Relaxed crystal structures

MgBePtO4 (Pnma), relaxed in r2SCAN:
{"group": "Pnma", "cell": {"a": 10.062, "b": 6.025, "c": 4.586}, "sites": [["Pt", "4a", 0, 0, 0], ["Mg", "4c", 0.2754, 0.25, 0.9948], ["Be", "4c", 0.0972, 0.25, 0.4279], ["O", "4c", 0.0889, 0.25, 0.7797], ["O", "4c", 0.4444, 0.25, 0.2381], ["O", "8d", 0.1583, 0.0297, 0.2753]]}

MgPtAl2O6 (R3), relaxed in r2SCAN:
{"group": "R3", "cell": {"a": 4.978, "c": 13.297}, "sites": [["Mg", "3a", 0, 0, 0.145], ["Pt", "3a", 0, 0, 0.3489], ["Al", "3a", 0, 0, 0.656], ["Al", "3a", 0, 0, 0.8576], ["O", "9b", 0.3288, 0.0007, 0.2564], ["O", "9b", 0.7187, 0.0092, 0.7547]]}

YPtAlO5 (Pbam), relaxed in r2SCAN:
{"group": "Pbam", "cell": {"a": 7.173, "b": 8.555, "c": 5.844}, "sites": [["Y", "4g", 0.1278, 0.1671, 0], ["Pt", "4f", 0, 0.5, 0.2522], ["Al", "4h", 0.4001, 0.3589, 0.5], ["O", "4e", 0, 0, 0.2845], ["O", "4g", 0.1742, 0.4373, 0], ["O", "4h", 0.1637, 0.4252, 0.5], ["O", "8i", 0.3925, 0.2183, 0.25]]}

Pt3Ti2Ta2O12 (Pn-3), relaxed in r2SCAN:
{"group": "Pn-3", "origin": 2, "cell": {"a": 7.562}, "sites": [["Ti", "4b", 0, 0, 0], ["Ta", "4c", 0.5, 0.5, 0.5], ["Pt", "6d", 0.25, 0.75, 0.75], ["O", "24h", 0.2486, 0.43, 0.5502]]}

MgPtAl2O6 (P-1), relaxed in r2SCAN:
{"group": "P-1", "cell": {"a": 7.292, "b": 4.996, "c": 5.268, "alpha": 90.7, "beta": 84.63, "gamma": 90.52}, "sites": [["Mg", "2i", 0.1373, 0.0123, 0.2809], ["Pt", "2i", 0.3438, 0.0017, 0.6912], ["Al", "2i", 0.6534, 0.4919, 0.7985], ["Al", "2i", 0.8588, 0.4958, 0.1951], ["O", "2i", 0.2456, 0.6809, 0.5067], ["O", "2i", 0.4042, 0.1737, 0.3428], ["O", "2i", 0.1038, 0.1743, 0.6619], ["O", "2i", 0.7525, 0.2116, 0.0064], ["O", "2i", 0.899, 0.6251, 0.8509], ["O", "2i", 0.5885, 0.6446, 0.1453]]}

Pt2Sc2O7 (C2/c), relaxed in r2SCAN:
{"group": "C2/c", "cell": {"a": 10.895, "b": 5.304, "c": 9.572, "beta": 100.93}, "sites": [["Pt", "8f", 0.0315, 0.2445, 0.0785], ["Sc", "8f", 0.1427, 0.7467, 0.2419], ["O", "4e", 0, 0.0496, 0.25], ["O", "8f", 0.9525, 0.5875, 0.1062], ["O", "8f", 0.117, 0.9254, 0.0397], ["O", "8f", 0.191, 0.3995, 0.1869]]}

Pt2Sc2O7 (Imma), relaxed in r2SCAN:
{"group": "Imma", "cell": {"a": 7.06, "b": 9.741, "c": 6.994}, "sites": [["Sc", "4a", 0, 0, 0], ["Sc", "4d", 0.25, 0.25, 0.75], ["Pt", "4c", 0.25, 0.25, 0.25], ["Pt", "4b", 0, 0, 0.5], ["O", "4e", 0, 0.25, 0.1251], ["O", "8h", 0, 0.3915, 0.7481], ["O", "16j", 0.2272, 0.38, 0.4678]]}
